Relaxed structures from a DFT study of these cases:
- (cyclopentadienyl)trimethoxohafnium adsorbed on a full inhibitor layer of (dimethylamino)trimethylsilane (bound by SiMe3(NMe2) + H* → SiC3H9* + C2H7N; 2.8 per nm²) on amorphous SiO2 with 4.1 OH per nm²
- the reaction O-H* + HfCp(OMe)3 → O-Hf(C5H5)(OMe)2* + MeOH (HfCp(OMe)3 = (cyclopentadienyl)trimethoxohafnium) at a full inhibitor layer of (dimethylamino)trimethylsilane (bound by SiMe3(NMe2) + H* → SiC3H9* + C2H7N; 2.8 per nm²) on amorphous SiO2 with 4.1 OH per nm²
- the reaction O-[C3H9Si]* + HfCp(OMe)3 → O-Hf(C5H5)(OMe)2* + [C3H9Si]OMe (HfCp(OMe)3 = (cyclopentadienyl)trimethoxohafnium) at a full inhibitor layer of (dimethylamino)trimethylsilane (bound by SiMe3(NMe2) + H* → SiC3H9* + C2H7N; 2.8 per nm²) on amorphous SiO2 with 4.1 OH per nm²
- (cyclopentadienyl)trimethoxohafnium adsorbed on a full inhibitor layer of (dimethylamino)trimethylsilane (bound by SiMe3(NMe2) + H* → SiC3H9* + C2H7N; 2.8 per nm²), less one molecule per cell, on amorphous SiO2 with 4.1 OH per nm²
- the reaction O-H* + HfCp(OMe)3 → O-Hf(C5H5)(OMe)2* + MeOH (HfCp(OMe)3 = (cyclopentadienyl)trimethoxohafnium) at a full inhibitor layer of (dimethylamino)trimethylsilane (bound by SiMe3(NMe2) + H* → SiC3H9* + C2H7N; 2.8 per nm²), less one molecule per cell, on amorphous SiO2 with 4.1 OH per nm²
- the reaction O-[C3H9Si]* + HfCp(OMe)3 → O-Hf(C5H5)(OMe)2* + [C3H9Si]OMe (HfCp(OMe)3 = (cyclopentadienyl)trimethoxohafnium) at a full inhibitor layer of (dimethylamino)trimethylsilane (bound by SiMe3(NMe2) + H* → SiC3H9* + C2H7N; 2.8 per nm²), less one molecule per cell, on amorphous SiO2 with 4.1 OH per nm²

They can include metastable forms and reference structures, such as a clean host or a free molecule. Learned potentials proposed many of the starting structures, and made any amorphous part.

A slab (C9H36O60Si32), relaxed in r2SCAN+rVV10 with the first 34 atoms held:
137
Lattice="12.0481 0 0 -0.1842 12.0409 0 0 0 27.5" pbc="T T F"
H 6.495 8.504 6
H 1.397 2.37 6.221
H 5.891 4.253 6.189
H 11.44 11.547 6.235
O 0.269 11.591 6.618
O 0.771 2.226 6.933
O 8.161 3.645 7.092
H 10.633 4.226 7.212
Si 6.606 3.958 7.436
Si 6.571 8.685 7.449
Si 0.771 0.764 7.654
O 7.192 10.182 7.743
H 2.94 4.14 7.884
Si 9.444 3.98 8.027
O 5.941 2.668 8.148
O 7.549 7.546 8.092
O 5.076 8.57 8.086
O 2.237 0.405 8.21
O 6.488 5.182 8.481
O 9.145 0.083 8.704
O 11.695 0.874 8.784
O 9.067 5.368 8.81
O 3.884 10.753 8.875
O 9.703 2.679 8.951
Si 7.654 6.183 8.968
Si 7.948 10.878 9
Si 3.326 0.06 9.347
Si 10.2 1.178 9.301
Si 4.285 9.267 9.312
O 8.806 9.659 9.647
O 2.968 8.441 9.835
O 6.863 11.426 10.101
O 5.329 9.28 10.562
O 2.308 11.819 10.685
Si 3.014 4.302 9.327
O 3.041 5.898 9.452
O 4.471 1.16 9.661
Si 5.356 2.515 9.656
O 4.374 3.74 9.991
O 1.797 3.615 10.149
O 7.289 6.453 10.515
Si 2.86 7.019 10.568
O 6.543 2.636 10.758
O 10.337 1.099 10.907
Si 9.211 9.479 11.212
O 1.414 6.774 11.259
O 10.692 10.013 11.502
O 11.739 3.275 11.556
O 4.138 7.037 11.584
O 9.042 3.187 11.745
Si 1.307 3.325 11.669
O 9.007 7.961 11.704
Si 7.114 11.476 11.719
Si 10.452 2.373 11.916
Si 7.671 7.078 11.943
Si 4.971 8.405 11.919
Si 7.602 2.463 11.965
Si 1.994 0.294 12.13
O 7.9 0.88 12.072
O 8.202 10.367 12.092
O 1.971 1.928 12.202
O 0.309 11.832 12.373
O 6.41 7.961 12.531
O 1.718 4.582 12.642
Si 1.185 6.129 12.736
Si 11.379 10.64 12.827
O 5.915 11.217 12.781
O 3.992 9.257 12.878
O 7.985 5.949 13.045
O 11.727 6.133 13.333
O 2.74 11.622 13.256
O 10.689 1.878 13.424
O 7.071 2.877 13.439
O 0.183 9.396 13.417
O 1.945 7.223 13.685
O 10.298 11.316 13.847
Si 3.352 10.286 13.955
Si 1.133 8.482 14.363
Si 5.927 11.326 14.426
Si 10.208 0.762 14.493
Si 8.351 6.157 14.62
H 4.234 3.517 14.678
O 9.713 7.034 14.717
O 6.083 0.854 14.804
O 8.663 1.151 14.829
Si 7.258 1.953 14.776
H 5.2 4.995 14.778
H 6.626 7.54 14.815
H 1.89 1.801 14.938
Si 11.244 6.538 14.859
O 2.27 9.504 14.883
O 4.519 10.741 14.956
O 7.122 10.537 15.144
H 0.808 3.187 15.173
C 4.607 4.286 15.36
O 8.724 4.787 15.386
O 7.115 6.908 15.353
O 0.134 7.759 15.414
C 1.372 2.405 15.687
H 8.046 4.159 15.713
H 3.738 4.824 15.751
O 11.023 0.861 15.857
H 10.57 4.776 15.924
O 11.39 5.292 15.874
O 7.027 2.917 16.059
H 2.136 2.903 16.288
H 9.292 8.638 16.299
H 9.977 10.259 16.398
H 1.339 11.291 16.559
Si 5.61 3.553 16.744
Si 0.263 1.374 16.763
C 9.233 9.586 16.83
Si 7.536 10.319 16.762
H 4.404 1.388 16.936
H 6.19 8.252 17.106
H 8.55 0.56 17.355
C 0.958 11.898 17.384
H 6.793 0.459 17.532
H 6.727 5.641 17.47
H 5.254 9.706 17.487
C 4.677 2.199 17.614
C 6.242 9.243 17.557
C 7.544 11.953 17.662
H 11.123 3.271 17.824
H 9.512 9.409 17.873
H 1.994 0.128 18.013
H 3.755 2.613 18.031
C 6.197 4.823 17.96
H 0.29 11.269 17.978
C 11.619 2.364 18.177
H 5.249 1.782 18.445
H 5.348 5.256 18.495
H 6.474 9.113 18.618
H 10.892 1.778 18.745
H 6.862 4.372 18.701
H 7.656 11.755 18.732
H 0.361 2.673 18.865

A slab (C9H36O60Si32), relaxed in r2SCAN+rVV10 with the first 34 atoms held:
137
Lattice="12.0481 0 0 -0.1842 12.0409 0 0 0 27.5" pbc="T T F"
H 6.495 8.504 6
H 1.397 2.37 6.221
H 5.891 4.253 6.189
H 11.44 11.547 6.235
O 0.269 11.591 6.618
O 0.771 2.226 6.933
O 8.161 3.645 7.092
H 10.633 4.226 7.212
Si 6.606 3.958 7.436
Si 6.571 8.685 7.449
Si 0.771 0.764 7.654
O 7.192 10.182 7.743
H 2.94 4.14 7.884
Si 9.444 3.98 8.027
O 5.941 2.668 8.148
O 7.549 7.546 8.092
O 5.076 8.57 8.086
O 2.237 0.405 8.21
O 6.488 5.182 8.481
O 9.145 0.083 8.704
O 11.695 0.874 8.784
O 9.067 5.368 8.81
O 3.884 10.753 8.875
O 9.703 2.679 8.951
Si 7.654 6.183 8.968
Si 7.948 10.878 9
Si 3.326 0.06 9.347
Si 10.2 1.178 9.301
Si 4.285 9.267 9.312
O 8.806 9.659 9.647
O 2.968 8.441 9.835
O 6.863 11.426 10.101
O 5.329 9.28 10.562
O 2.308 11.819 10.685
Si 3.014 4.303 9.327
O 3.044 5.898 9.451
O 4.472 1.16 9.661
Si 5.356 2.515 9.656
O 4.373 3.739 9.992
O 1.796 3.618 10.148
O 7.289 6.452 10.516
Si 2.862 7.019 10.569
O 6.543 2.637 10.757
O 10.338 1.1 10.907
Si 9.212 9.479 11.212
O 1.415 6.772 11.258
O 10.692 10.013 11.503
O 11.738 3.276 11.555
O 4.138 7.038 11.585
O 9.042 3.186 11.747
Si 1.306 3.326 11.668
O 9.008 7.96 11.703
Si 7.114 11.475 11.72
Si 10.452 2.374 11.917
Si 7.67 7.078 11.943
Si 4.971 8.406 11.919
Si 7.602 2.462 11.964
Si 1.994 0.294 12.13
O 7.901 0.879 12.07
O 8.202 10.367 12.092
O 1.971 1.929 12.198
O 0.31 11.831 12.373
O 6.411 7.965 12.53
O 1.718 4.582 12.642
Si 1.185 6.129 12.736
Si 11.379 10.64 12.829
O 5.916 11.218 12.784
O 3.991 9.257 12.877
O 7.982 5.953 13.049
O 11.727 6.136 13.331
O 2.741 11.622 13.255
O 10.693 1.878 13.424
O 7.064 2.874 13.437
O 0.18 9.395 13.421
O 1.947 7.222 13.684
O 10.299 11.319 13.848
Si 3.352 10.286 13.956
Si 1.134 8.48 14.363
Si 5.928 11.323 14.429
Si 10.21 0.765 14.495
Si 8.348 6.17 14.623
H 4.204 3.533 14.694
O 9.714 7.04 14.714
O 6.088 0.849 14.814
O 8.663 1.154 14.825
Si 7.257 1.953 14.776
H 5.2 4.993 14.762
H 6.652 7.587 14.815
H 1.89 1.75 14.909
Si 11.242 6.539 14.857
O 2.27 9.503 14.881
O 4.518 10.74 14.958
O 7.12 10.526 15.146
H 0.842 3.155 15.181
C 4.603 4.301 15.361
O 8.714 4.804 15.397
O 7.118 6.936 15.351
O 0.136 7.756 15.415
C 1.4 2.356 15.674
H 8.037 4.168 15.712
H 3.752 4.86 15.759
O 11.02 0.865 15.861
H 10.561 4.781 15.928
O 11.386 5.29 15.87
O 7.024 2.923 16.054
H 9.938 10.104 16.228
H 2.184 2.831 16.266
H 9.224 8.515 16.486
H 1.352 11.26 16.504
Si 5.612 3.568 16.741
Si 0.285 1.337 16.756
C 9.221 9.545 16.834
Si 7.537 10.309 16.764
H 4.367 1.426 16.946
H 6.12 8.287 17.095
H 8.589 0.543 17.327
C 0.957 11.837 17.342
H 6.836 0.464 17.541
H 6.735 5.66 17.452
H 5.256 9.765 17.547
C 4.684 2.221 17.624
C 6.226 9.261 17.571
C 7.582 11.947 17.654
H 11.263 3.282 17.842
C 6.205 4.845 17.947
H 9.58 9.557 17.867
H 0.277 11.19 17.9
H 1.982 0.042 17.995
H 3.79 2.645 18.09
C 11.686 2.334 18.183
H 5.285 1.779 18.421
H 5.357 5.283 18.48
H 6.487 9.09 18.619
H 10.909 1.788 18.724
H 6.87 4.4 18.691
H 7.717 11.75 18.722
H 0.436 2.569 18.892

A slab (C17H50HfO63Si32), relaxed in r2SCAN+rVV10 with the first 34 atoms held:
163
Lattice="12.0481 0 0 -0.1842 12.0409 0 0 0 30" pbc="T T F"
H 6.495 8.504 6
H 1.397 2.37 6.221
H 5.891 4.253 6.189
H 11.44 11.547 6.235
O 0.269 11.591 6.618
O 0.771 2.226 6.933
O 8.161 3.645 7.092
H 10.633 4.226 7.212
Si 6.606 3.958 7.436
Si 6.571 8.685 7.449
Si 0.771 0.764 7.654
O 7.192 10.182 7.744
H 2.94 4.14 7.884
Si 9.444 3.98 8.027
O 5.941 2.668 8.148
O 7.549 7.546 8.092
O 5.076 8.57 8.086
O 2.237 0.405 8.21
O 6.488 5.182 8.481
O 9.145 0.083 8.704
O 11.695 0.874 8.784
O 9.067 5.368 8.81
O 3.884 10.753 8.875
O 9.703 2.679 8.951
Si 7.654 6.183 8.968
Si 7.948 10.878 9.001
Si 3.326 0.06 9.346
Si 10.2 1.178 9.301
Si 4.285 9.267 9.312
O 8.806 9.659 9.647
O 2.968 8.441 9.835
O 6.863 11.426 10.101
O 5.329 9.28 10.562
O 2.308 11.819 10.685
Si 3.018 4.309 9.32
O 3.091 5.904 9.443
O 4.479 1.152 9.658
Si 5.359 2.509 9.664
O 4.359 3.72 9.998
O 1.765 3.661 10.117
O 7.319 6.414 10.535
Si 2.863 7.018 10.557
O 6.525 2.629 10.792
O 10.346 1.094 10.905
O 1.392 6.759 11.196
Si 9.201 9.485 11.218
O 10.672 10.029 11.536
Si 1.296 3.335 11.635
O 11.729 3.267 11.573
O 4.115 7.054 11.603
O 9.042 3.197 11.703
O 9.014 7.962 11.702
Si 7.112 11.489 11.724
Si 10.435 2.367 11.914
Si 4.966 8.416 11.921
Si 7.617 2.456 11.978
Si 7.67 7.087 11.951
Si 1.968 0.304 12.109
O 7.94 0.877 12.052
O 1.982 1.937 12.116
O 8.172 10.352 12.101
O 0.279 11.861 12.367
O 6.415 7.987 12.487
O 1.705 4.594 12.612
Si 1.16 6.137 12.679
O 5.913 11.291 12.802
O 4.024 9.294 12.892
Si 11.372 10.658 12.855
O 7.98 6.053 13.156
O 2.687 11.62 13.243
O 11.702 6.149 13.289
O 10.614 1.881 13.432
O 0.186 9.417 13.442
O 7.175 2.863 13.476
O 1.935 7.234 13.606
H 4.127 4.628 13.856
O 10.32 11.32 13.909
Si 3.342 10.312 13.95
H 5.842 4.544 14.202
H 0.641 2.635 14.329
Si 1.149 8.472 14.343
H 4.971 6.076 14.397
Si 5.888 11.416 14.446
C 4.91 4.992 14.531
Si 10.219 0.77 14.551
H 2.182 1.807 14.6
Si 8.262 6.502 14.7
Si 11.263 6.521 14.832
O 9.762 7.097 14.805
O 6.122 0.925 14.863
O 8.676 1.082 14.919
Si 7.326 2.007 14.884
H 7.158 8.472 14.863
O 2.302 9.466 14.872
O 4.454 10.871 14.953
C 1.379 2.362 15.081
O 7.212 7.586 15.248
O 6.993 10.508 15.204
H 7.687 4.385 15.408
O 0.187 7.706 15.403
H 1.802 3.287 15.464
H 2.136 5.355 15.609
O 8.218 5.196 15.673
O 11.427 5.233 15.799
O 11.111 0.937 15.871
H 4.073 2.184 15.874
H 10.684 4.629 15.886
O 7.169 3.073 16.053
H 1.347 11.193 16.133
Si 4.373 4.632 16.269
Si 0.551 1.408 16.445
H 2.963 6.669 16.421
C 2.777 5.591 16.461
H 9.161 8.97 16.617
C 4.159 2.838 16.741
Si 7.125 10.364 16.889
C 1.277 11.912 16.948
H 5.847 8.2 17.036
H 9.562 10.655 16.957
C 8.877 9.84 17.21
H 2.481 0.107 17.266
H 5.026 2.512 17.315
H 4.829 9.62 17.314
H 7.609 0.753 17.448
H 3.269 2.699 17.358
O 5.515 5.283 17.36
H 2.195 5.375 17.358
H 9.862 6.55 17.413
H 5.91 0.273 17.518
C 5.814 9.184 17.503
C 6.748 11.984 17.717
O 9.165 2.676 17.842
H 11.561 3.194 17.772
Hf 7.808 4.087 17.83
H 0.769 11.418 17.781
C 0.372 2.539 17.911
H 1.262 3.167 17.989
C 9.343 6.107 18.247
H 7.411 7.197 18.241
H 9.027 9.593 18.264
H 3.954 6.211 18.394
H 10.074 0.95 18.463
C 4.936 5.781 18.579
H 5.915 9.065 18.586
C 8.048 6.458 18.701
H 6.833 11.832 18.798
C 9.542 1.814 18.876
H 0.251 2.005 18.852
O 6.606 3.096 18.954
H 10.809 4.626 19.005
H 5.569 6.567 18.976
C 9.853 5.115 19.105
H 4.846 4.976 19.312
H 8.663 1.449 19.419
H 10.201 2.311 19.599
C 7.772 5.681 19.848
H 4.945 2.621 20.052
C 8.879 4.839 20.085
C 6.032 2.721 20.16
H 6.873 5.702 20.44
H 6.422 1.752 20.493
H 6.234 3.458 20.949
H 8.956 4.103 20.871

A slab (C13H38HfO62Si31), relaxed in r2SCAN+rVV10 with the first 34 atoms held:
145
Lattice="12.0481 0 0 -0.1842 12.0409 0 0 0 30" pbc="T T F"
H 6.495 8.504 6
H 1.397 2.37 6.221
H 5.891 4.253 6.189
H 11.44 11.547 6.235
O 0.269 11.591 6.618
O 0.771 2.226 6.933
O 8.161 3.645 7.092
H 10.633 4.226 7.212
Si 6.606 3.958 7.436
Si 6.571 8.685 7.449
Si 0.771 0.764 7.654
O 7.192 10.182 7.744
H 2.94 4.14 7.884
Si 9.444 3.98 8.027
O 5.941 2.668 8.148
O 7.549 7.546 8.092
O 5.076 8.57 8.086
O 2.237 0.405 8.21
O 6.488 5.182 8.481
O 9.145 0.083 8.704
O 11.695 0.874 8.784
O 9.067 5.368 8.81
O 3.884 10.753 8.875
O 9.703 2.679 8.951
Si 7.654 6.183 8.968
Si 7.948 10.878 9.001
Si 3.326 0.06 9.346
Si 10.2 1.178 9.301
Si 4.285 9.267 9.312
O 8.806 9.659 9.647
O 2.968 8.441 9.835
O 6.863 11.426 10.101
O 5.329 9.28 10.562
O 2.308 11.819 10.685
Si 3.002 4.294 9.33
O 3.002 5.889 9.47
O 4.475 1.164 9.667
Si 5.365 2.522 9.674
O 4.37 3.745 9.986
O 1.791 3.586 10.148
O 7.307 6.449 10.517
Si 2.853 7.022 10.579
O 6.514 2.671 10.83
O 10.318 1.071 10.905
Si 9.252 9.493 11.193
O 1.41 6.791 11.289
O 10.753 9.981 11.442
O 11.73 3.231 11.57
O 4.143 7.033 11.579
Si 1.297 3.293 11.666
O 9.033 7.982 11.694
Si 7.12 11.454 11.726
O 9.044 3.158 11.78
Si 10.444 2.325 11.934
Si 7.676 7.127 11.92
Si 4.965 8.411 11.916
Si 7.592 2.459 12.033
Si 2.012 0.278 12.139
O 7.847 0.874 12.083
O 8.275 10.406 12.082
O 1.974 1.911 12.215
O 0.335 11.794 12.365
O 6.426 8.018 12.475
O 1.693 4.559 12.637
Si 1.166 6.103 12.741
Si 11.446 10.56 12.784
O 5.959 11.119 12.811
O 3.959 9.238 12.869
O 8 6.058 13.073
O 11.698 6.102 13.34
O 0.251 9.299 13.331
O 2.748 11.605 13.27
O 10.703 1.781 13.421
O 7.192 2.839 13.572
O 1.943 7.135 13.741
O 10.38 11.177 13.841
Si 3.345 10.258 13.968
Si 1.138 8.425 14.368
Si 10.279 0.622 14.476
Si 5.943 11.262 14.458
H 4.838 5.925 14.71
Si 8.163 6.421 14.652
O 6.147 0.785 14.817
O 8.72 0.888 14.781
H 7.517 4.349 14.751
Si 7.389 1.82 14.889
H 0.722 3.013 14.909
Si 11.265 6.437 14.896
H 7.273 8.521 14.903
O 2.259 9.464 14.89
H 2.093 1.915 15.032
O 9.704 6.782 14.966
O 4.515 10.702 14.964
O 7.209 7.594 15.18
O 7.093 10.425 15.226
O 7.685 5.058 15.398
O 0.091 7.735 15.401
H 3.365 5.393 15.54
C 1.361 2.477 15.617
C 4.364 5.818 15.694
O 11.142 0.745 15.81
O 11.491 5.163 15.866
H 0.319 4.784 15.969
H 4.25 6.82 16.125
O 7.354 2.684 16.199
H 1.932 3.203 16.207
H 9.34 8.72 16.391
O 5.113 4.994 16.529
H 1.564 11.384 16.519
H 9.916 10.367 16.634
Si 0.333 1.363 16.716
Si 7.472 10.32 16.884
H 4.601 1.619 16.979
C 9.192 9.624 16.978
H 6.021 8.308 17.195
C 1.154 11.975 17.341
H 8.468 0.577 17.428
Hf 6.616 4.15 17.376
H 9.683 4.971 17.556
H 7.96 7.027 17.593
H 6.723 0.483 17.663
H 10.99 3.13 17.729
C 6.154 9.273 17.682
H 5.198 9.803 17.654
C 7.471 11.964 17.747
H 2.177 0.281 17.948
H 3.536 2.721 17.873
C 4.435 2.096 17.956
H 9.436 9.389 18.018
H 0.548 11.309 17.959
C 11.61 2.316 18.11
C 8.83 5.068 18.212
C 7.919 6.151 18.223
O 5.53 2.857 18.373
H 4.232 1.304 18.688
H 10.974 1.663 18.712
H 6.405 9.098 18.732
H 0.317 2.748 18.772
H 7.617 11.752 18.812
C 8.403 4.13 19.181
C 6.93 5.882 19.2
H 8.87 3.181 19.396
H 6.08 6.508 19.431
C 7.232 4.636 19.791
H 6.635 4.124 20.529
